Relaxed surfaces of HgAsP (I212121)

Miller indices refer to the conventional cell with roughly a = 7.6 Å, b = 8.3 Å, c = 4.6 Å. A slab's termination, or an adsorbate's site, needn't be the most stable one. Unless it was free, the lattice is the bulk crystal's, which may come from another functional.

A (121) slab (10 As, 10 Hg and 10 P atoms), relaxed in r2SCAN with the first 8 atoms held:
30
Lattice="6.0545 0 0 3.0587 8.4197 0 0 0 26.8314" pbc="T T F"
P 3.92 0.965 11.208
Hg 3.426 4.165 12.772
As 1.068 2.727 12.924
As 6.189 6.326 13.26
Hg 5.328 0.679 13.412
P 2.436 6.474 13.55
P 5.72 4.194 14.059
Hg 5.226 7.394 15.623
As 6.424 4.806 6.759
As 5.519 8.308 7.437
Hg 5.508 2.472 7.592
Hg 2.77 5.448 7.645
P 4.785 0.026 7.725
P 5.177 6.103 8.279
Hg 1.733 1.212 9.578
As 8.367 7.996 9.966
As 4.368 3.117 10.439
Hg 6.949 5.802 10.395
P 6.665 3.267 10.717
As 2.821 5.984 15.792
As 4.874 1.146 16.115
Hg 7.367 3.781 16.103
P 1.114 1.254 16.442
P 7.476 7.444 16.957
As 1.5 0.863 18.728
Hg 4.012 1.897 18.85
As 6.867 4.41 18.866
Hg 3.342 6.9 18.995
P 6.237 2.374 19.897
P 2.752 4.651 19.875

A (121) slab (20 As, 20 Hg and 20 P atoms), relaxed in r2SCAN with the first 24 atoms held:
60
Lattice="6.0545 0 0 0.0629 16.8394 0 0 0 28.3957" pbc="T T F"
Hg 3.426 4.165 12.772
Hg 0.431 12.584 12.772
As 1.068 2.727 12.924
As 4.126 11.147 12.924
As 0.134 6.326 13.26
As 3.193 14.746 13.26
Hg 5.328 0.679 13.412
Hg 2.332 9.099 13.412
P 2.436 6.474 13.55
P 5.495 14.894 13.55
P 5.72 4.194 14.059
P 2.725 12.614 14.059
Hg 5.226 7.394 15.623
Hg 2.231 15.813 15.623
As 2.867 5.956 15.775
As 5.926 14.376 15.775
As 4.93 1.135 16.111
As 1.934 9.555 16.111
Hg 1.073 3.908 16.263
Hg 4.132 12.328 16.263
P 1.177 1.283 16.402
P 4.236 9.703 16.402
P 1.466 7.423 16.91
P 4.525 15.843 16.91
As 5.228 4.967 6.639
As 3.271 13.262 6.794
As 5.534 8.36 7.448
As 2.296 16.687 7.472
Hg 4.828 2.568 7.592
Hg 2.446 10.911 7.614
P 4.55 0.058 7.745
P 1.789 8.474 7.725
Hg 5.659 13.872 7.699
P 2.006 14.5 8.345
P 5.197 6.208 8.404
Hg 1.544 1.248 9.537
Hg 4.758 9.701 9.553
As 2.3 8.01 9.97
As 5.182 16.464 9.978
Hg 1.044 5.752 10.375
Hg 3.82 14.25 10.429
As 4.287 3.128 10.476
As 1.329 11.504 10.467
P 0.54 3.275 10.728
P 3.628 11.699 10.735
P 3.781 1.008 11.289
P 0.874 9.36 11.251
As 1.553 0.807 18.675
As 4.586 9.263 18.685
Hg 4.03 1.903 18.837
Hg 3.385 6.866 18.898
Hg 1.019 10.312 18.872
As 3.844 12.822 18.933
Hg 0.38 15.279 18.95
As 0.761 4.361 18.995
P 2.913 4.51 19.577
P 5.872 13.016 19.804
P 0.216 2.25 19.899
P 3.264 10.743 19.889
Hg 5.213 5.487 21.486

A (211) slab (10 As, 10 Hg and 10 P atoms), relaxed in r2SCAN with the first 9 atoms held:
30
Lattice="6.0545 0 0 -2.3411 8.6468 0 0 0 26.689" pbc="T T F"
P -1.705 8.423 11.131
Hg 0.589 7.146 11.29
As 3.489 1.732 12.623
Hg 3.483 5.208 13.301
As 3.881 7.945 13.357
P 1.579 8.254 13.46
P 4.891 3.07 13.907
Hg 1.13 1.792 14.066
As 1.689 5.026 15.399
As 0.984 1.117 6.955
As 4.681 3.616 6.965
Hg -0.871 7.41 7.883
P 5.177 1.568 8.033
Hg 2.419 4.227 8.122
P -0.028 5.03 8.25
As 2.908 7.091 9.856
As -0.451 4.678 10.534
Hg -0.523 2.02 10.7
P 3.3 4.955 10.683
As 4.381 2.591 16.113
Hg 1.916 8.507 16.139
P 2.08 2.879 16.225
P 3.068 6.3 16.761
Hg -0.61 4.977 17.089
As 0 8.393 18.291
Hg 5.91 0.41 18.994
As 2.517 5.9 19.012
Hg 2.951 3.292 19.051
P 0.205 6.18 19.153
P 3.615 0.991 19.839

A (110) slab (12 As, 12 Hg and 12 P atoms), relaxed in r2SCAN with the first 14 atoms held:
36
Lattice="6.0545 0 0 2.4547 8.6152 0 0 0 30.8586" pbc="T T F"
Hg 6.285 3.324 12.643
Hg 4.485 7.631 12.643
As 2.024 2.111 14.364
As 6.279 6.418 14.364
P 0.623 0.26 14.484
P 4.877 4.568 14.484
Hg 4.383 1.134 15.429
Hg 2.583 5.442 15.429
P 1.593 3.195 16.374
P 5.847 7.503 16.374
As 5.346 3.499 16.494
As 3.546 7.806 16.494
Hg 1.489 1.32 18.216
Hg 5.744 5.627 18.216
Hg 0.821 0.981 7.684
As 6.725 4.246 8.738
As 5.121 8.227 8.848
P 3.641 6.437 8.881
P 5.295 2.424 8.954
Hg 2.904 3.213 9.681
Hg 7.582 7.36 10.012
P 2.146 0.883 10.773
P 6.372 5.205 10.827
As 5.872 1.219 10.905
As 4.068 5.477 10.96
As 1.472 4.453 19.949
As 3.234 0.118 19.986
P 6.144 2.541 20.048
P 4.364 6.791 20.122
Hg 3.825 3.418 20.227
Hg 8.113 7.743 21.429
P 2.715 1.389 21.925
P 7.298 5.415 22.045
As 6.449 1.56 22.123
As 4.972 5.55 22.067
Hg 5.15 7.863 23.158

A (011) slab (16 As, 16 Hg and 16 P atoms), relaxed in r2SCAN with the first 22 atoms held:
48
Lattice="7.6204 0 0 0 9.4104 0 0 0 30.3541" pbc="T T F"
P 5.715 2.361 11.449
P 1.905 7.066 11.449
Hg 3.81 3.77 12.591
Hg 0 8.476 12.591
As 7.172 1.737 13.15
As 3.361 6.442 13.15
Hg 0 4.409 13.709
Hg 3.81 9.114 13.709
P 5.715 1.113 14.851
P 1.905 5.818 14.851
As 4.259 2.895 15.177
As 0.449 7.6 15.177
P 5.715 4.677 15.503
P 1.905 9.383 15.503
Hg 0 1.381 16.645
Hg 3.81 6.086 16.645
As 7.172 4.053 17.204
As 3.361 8.758 17.204
Hg 3.81 2.02 17.763
Hg 0 6.725 17.763
P 5.715 3.429 18.905
P 1.905 8.134 18.905
As 0.884 2.251 7.289
P 1.73 4.408 7.357
P 4.532 8.309 7.599
Hg 2.999 0.846 7.973
Hg 0.119 6.136 8.34
As 6.519 8.51 8.773
As 3.279 4.207 9.058
Hg 3.484 6.867 9.366
Hg 7.345 2.181 9.56
P 1.971 3.52 10.856
P 5.7 8.127 10.914
As 4.265 0.528 11.162
As 0.469 5.251 11.197
As 0.455 0.557 19.193
As 4.279 5.244 19.157
P 1.889 2.369 19.44
P 5.781 6.976 19.498
Hg 3.535 8.315 20.794
Hg 7.294 3.628 20.989
As 7.089 6.288 21.296
As 2.709 1.985 21.581
Hg 3.93 4.36 22.014
Hg 6.809 0.239 22.381
P 0.722 2.187 22.755
P 5.54 6.087 22.997
As 4.695 8.244 23.065
